Relaxed structures from a DFT study of one Co atom on free-standing monolayer 1H-MoSe2 with two Se vacancies, one in each face and as close as they can be

They can include metastable forms and reference structures, such as a clean host or a free molecule. Learned potentials proposed many of the starting structures, and made any amorphous part.

A slab (CoMo27Se52, net moment 1 μB), relaxed in r2SCAN+rVV10:
80
Lattice="14.8664 8.5831 0 -14.8664 8.5831 0 0 0 17" pbc="T T F"
Se -1.627 2.829 6.723
Se -3.313 5.724 6.747
Se -0.009 11.462 6.75
Se 3.289 11.454 6.747
Se 1.625 14.362 6.722
Se 1.559 2.737 6.766
Se 4.911 2.848 6.761
Se -4.955 2.864 6.75
Se -9.936 5.737 6.754
Se -6.624 5.735 6.752
Se -0.011 5.713 6.754
Se 3.275 5.682 6.76
Se 6.6 5.723 6.757
Se 9.932 5.747 6.752
Se -11.728 8.585 6.766
Se -8.32 8.598 6.76
Se -4.974 8.604 6.757
Se -1.665 8.594 6.752
Se 1.644 8.582 6.752
Se 4.954 8.576 6.757
Se 8.292 8.596 6.757
Se 11.678 8.614 6.756
Se 6.599 11.447 6.752
Se -6.621 11.457 6.757
Se -3.288 11.485 6.757
Se -1.579 14.408 6.755
Mo 1.398 0.821 8.431
Mo -1.488 0.966 8.389
Mo -6.614 3.822 8.407
Mo -3.301 3.809 8.4
Mo -0.028 3.791 8.41
Mo 3.249 3.762 8.417
Mo 6.583 3.813 8.412
Mo -8.285 6.685 8.409
Mo -4.966 6.686 8.406
Mo -1.664 6.678 8.406
Mo 1.635 6.668 8.409
Mo 4.937 6.66 8.41
Mo 8.27 6.685 8.408
Mo 11.603 6.711 8.404
Mo -9.995 9.536 8.417
Mo -6.641 9.548 8.41
Mo -0.008 9.547 8.407
Mo 3.296 9.543 8.406
Mo 6.617 9.537 8.409
Mo -3.31 9.564 8.409
Mo 9.96 9.552 8.409
Mo -4.954 12.423 8.408
Mo 1.637 12.422 8.399
Mo 4.94 12.406 8.405
Mo -1.626 12.452 8.408
Mo 3.257 15.267 8.409
Mo 0.08 15.413 8.388
Se -1.641 2.82 10.068
Se 1.561 2.751 10.07
Se -4.954 2.869 10.059
Se 4.917 2.852 10.069
Se -6.622 5.734 10.062
Se -3.313 5.72 10.06
Se -0.015 5.716 10.063
Se 3.276 5.69 10.064
Se 6.602 5.726 10.063
Se 9.935 5.749 10.06
Se -11.715 8.579 10.069
Se -8.313 8.594 10.064
Se -4.972 8.601 10.059
Se -1.664 8.593 10.061
Se 1.644 8.584 10.062
Se 4.952 8.579 10.059
Se 8.292 8.595 10.061
Se 11.701 8.61 10.055
Se 6.598 11.448 10.061
Se -6.617 11.457 10.063
Se -3.289 11.486 10.061
Se -0.003 11.461 10.058
Se 3.286 11.457 10.06
Se 4.931 14.315 10.063
Se -1.571 14.43 10.055
Se 1.61 14.355 10.067
Co 14.693 8.494 10.278

A slab (CoMo27Se52, net moment 1 μB), relaxed in r2SCAN+rVV10:
80
Lattice="14.8664 8.5831 0 -14.8664 8.5831 0 0 0 17" pbc="T T F"
Se 1.615 2.849 6.724
Se 3.3 5.743 6.749
Se -3.304 11.471 6.749
Se -1.64 14.378 6.724
Se -1.573 2.755 6.768
Se -4.925 2.866 6.763
Se 4.942 2.882 6.752
Se -6.614 5.741 6.759
Se -3.289 5.699 6.762
Se -0.003 5.731 6.756
Se -9.946 5.766 6.754
Se 6.61 5.754 6.754
Se 9.922 5.755 6.756
Se -11.69 8.632 6.757
Se -8.305 8.614 6.759
Se -4.967 8.593 6.759
Se -1.658 8.599 6.754
Se 1.651 8.612 6.754
Se 4.961 8.623 6.759
Se 8.306 8.616 6.762
Se 11.714 8.602 6.767
Se -6.613 11.464 6.754
Se -0.006 11.48 6.752
Se 3.274 11.504 6.759
Se 6.607 11.475 6.759
Se 1.565 14.427 6.758
Mo -1.412 0.838 8.433
Mo 1.478 0.986 8.39
Mo -6.596 3.831 8.414
Mo -3.263 3.78 8.419
Mo 0.014 3.809 8.412
Mo 3.288 3.828 8.402
Mo 6.6 3.84 8.409
Mo -11.616 6.73 8.406
Mo -8.284 6.703 8.41
Mo -4.951 6.678 8.412
Mo -1.649 6.686 8.411
Mo 1.65 6.696 8.408
Mo 4.952 6.704 8.409
Mo 8.272 6.703 8.411
Mo 11.595 6.701 8.412
Mo -9.973 9.57 8.41
Mo -6.63 9.555 8.411
Mo -3.31 9.56 8.409
Mo -0.006 9.565 8.409
Mo 3.296 9.583 8.411
Mo 6.628 9.566 8.412
Mo 9.981 9.553 8.419
Mo -4.954 12.424 8.408
Mo -1.651 12.439 8.402
Mo 4.94 12.441 8.41
Mo 1.611 12.47 8.41
Mo -0.097 15.429 8.391
Se -1.575 2.769 10.071
Se 1.627 2.838 10.07
Se -4.931 2.87 10.071
Se 4.94 2.888 10.061
Se -6.616 5.744 10.065
Se -3.289 5.707 10.066
Se 0.001 5.734 10.065
Se 3.3 5.739 10.062
Se 9.922 5.75 10.065
Se -9.949 5.767 10.062
Se 6.608 5.753 10.064
Se -11.714 8.629 10.057
Se -8.305 8.613 10.063
Se -4.966 8.596 10.061
Se -1.658 8.602 10.064
Se 1.65 8.611 10.064
Se 4.959 8.62 10.061
Se 8.299 8.613 10.066
Se 11.701 8.597 10.072
Se -6.612 11.466 10.064
Se -3.3 11.474 10.062
Se -0.011 11.479 10.061
Se 3.275 11.504 10.063
Se 6.604 11.475 10.065
Se -1.625 14.372 10.07
Se 1.557 14.448 10.057
Co -14.703 8.512 10.276

A slab (CoMo27Se52, net moment 3 μB), relaxed in r2SCAN+rVV10:
80
Lattice="14.8664 8.5831 0 -14.8664 8.5831 0 0 0 17" pbc="T T F"
Se -11.614 8.57 6.723
Se -8.264 8.582 6.748
Se 8.262 8.582 6.748
Se 11.612 8.57 6.723
Se -1.611 2.738 6.756
Se 1.609 2.738 6.756
Se -6.603 5.72 6.752
Se -3.288 5.679 6.757
Se -0.001 5.683 6.753
Se 3.286 5.679 6.757
Se 6.601 5.72 6.752
Se 9.924 5.729 6.754
Se -4.94 8.58 6.757
Se -1.646 8.581 6.757
Se 1.644 8.581 6.757
Se 4.937 8.581 6.757
Se -9.921 11.434 6.75
Se -6.599 11.443 6.752
Se 6.597 11.443 6.752
Se 9.918 11.434 6.75
Se -3.273 11.481 6.76
Se -0.001 11.482 6.761
Se 3.271 11.481 6.761
Se 4.94 14.312 6.754
Se -1.58 14.439 6.766
Se 1.578 14.439 6.766
Mo -3.282 3.757 8.409
Mo -0.001 3.754 8.404
Mo 3.28 3.757 8.409
Mo -11.582 6.703 8.411
Mo -8.263 6.676 8.406
Mo -4.941 6.659 8.409
Mo -1.644 6.654 8.409
Mo 1.641 6.654 8.409
Mo 4.939 6.659 8.409
Mo 8.261 6.676 8.406
Mo 11.58 6.703 8.41
Mo -13.297 9.381 8.389
Mo 13.295 9.381 8.389
Mo -9.929 9.53 8.4
Mo -6.606 9.532 8.407
Mo 6.604 9.532 8.407
Mo 9.927 9.53 8.4
Mo -3.289 9.553 8.41
Mo -0.001 9.551 8.413
Mo 3.287 9.553 8.41
Mo -8.261 12.392 8.407
Mo -4.946 12.408 8.409
Mo 4.944 12.408 8.41
Mo 8.259 12.391 8.407
Mo -1.623 12.463 8.418
Mo 1.621 12.464 8.418
Mo -0.001 15.537 8.432
Se -1.596 2.72 10.055
Se 1.594 2.72 10.055
Se -9.921 5.73 10.064
Se -6.605 5.719 10.062
Se -3.287 5.68 10.061
Se -0.001 5.68 10.06
Se 3.285 5.68 10.061
Se 6.603 5.719 10.062
Se 9.919 5.73 10.064
Se -11.616 8.586 10.068
Se -8.268 8.584 10.061
Se -4.943 8.58 10.06
Se -1.648 8.577 10.063
Se 1.645 8.577 10.063
Se 4.941 8.58 10.06
Se 8.266 8.584 10.061
Se 11.614 8.586 10.068
Se -9.916 11.43 10.059
Se -6.602 11.442 10.062
Se 6.599 11.442 10.062
Se 9.914 11.43 10.059
Se -3.279 11.477 10.064
Se -0.001 11.474 10.069
Se 3.277 11.477 10.064
Se -1.592 14.431 10.07
Se 1.59 14.431 10.071
Co -0.001 0.189 10.277

A slab (CoMo27Se52, net moment 1 μB), relaxed in r2SCAN+rVV10:
80
Lattice="14.8664 8.5831 0 -14.8664 8.5831 0 0 0 17" pbc="T T F"
Se -11.615 8.571 6.724
Se -8.265 8.582 6.747
Se 8.263 8.582 6.747
Se 11.613 8.569 6.722
Se -9.92 11.435 6.75
Se -1.609 2.736 6.756
Se 1.61 2.741 6.755
Se -6.603 5.72 6.752
Se -3.288 5.678 6.757
Se -0.001 5.683 6.752
Se 3.287 5.681 6.757
Se 6.601 5.72 6.752
Se 9.923 5.728 6.754
Se -4.94 8.58 6.757
Se -1.646 8.581 6.757
Se 1.644 8.581 6.757
Se 4.938 8.581 6.757
Se -6.599 11.443 6.752
Se 6.598 11.444 6.752
Se 9.92 11.434 6.75
Se -3.273 11.481 6.76
Se -0.001 11.481 6.761
Se 3.27 11.482 6.76
Se 4.94 14.312 6.754
Se -1.582 14.438 6.765
Se 1.576 14.44 6.767
Mo -3.281 3.755 8.408
Mo 0.001 3.754 8.403
Mo 3.281 3.758 8.408
Mo -11.583 6.705 8.41
Mo -8.264 6.677 8.406
Mo -4.94 6.659 8.408
Mo -1.644 6.653 8.408
Mo 1.642 6.654 8.408
Mo 4.939 6.66 8.408
Mo 8.261 6.677 8.406
Mo 11.58 6.703 8.41
Mo -13.297 9.387 8.389
Mo 13.296 9.377 8.39
Mo -9.929 9.53 8.4
Mo -6.606 9.532 8.406
Mo 6.604 9.533 8.406
Mo 9.928 9.529 8.4
Mo -3.29 9.552 8.41
Mo -0.001 9.551 8.412
Mo 3.287 9.553 8.41
Mo -8.261 12.392 8.407
Mo -4.947 12.407 8.409
Mo 4.944 12.408 8.409
Mo 8.26 12.391 8.407
Mo -1.624 12.462 8.417
Mo 1.62 12.463 8.417
Mo -0.008 15.537 8.432
Se -1.594 2.718 10.055
Se 1.596 2.723 10.056
Se -9.922 5.731 10.063
Se -6.605 5.719 10.061
Se -3.287 5.679 10.06
Se -0.001 5.68 10.059
Se 3.286 5.681 10.06
Se 6.603 5.72 10.062
Se 9.919 5.73 10.063
Se -11.617 8.587 10.067
Se -8.268 8.584 10.06
Se -4.943 8.58 10.059
Se -1.648 8.577 10.063
Se 1.646 8.577 10.063
Se 4.941 8.581 10.059
Se 8.266 8.584 10.06
Se 11.615 8.585 10.069
Se -9.916 11.431 10.059
Se -6.602 11.442 10.062
Se 6.6 11.443 10.062
Se 9.915 11.43 10.059
Se -3.28 11.476 10.064
Se -0.001 11.474 10.069
Se 3.277 11.477 10.063
Se -1.593 14.429 10.071
Se 1.588 14.432 10.069
Co 0 0.186 10.278
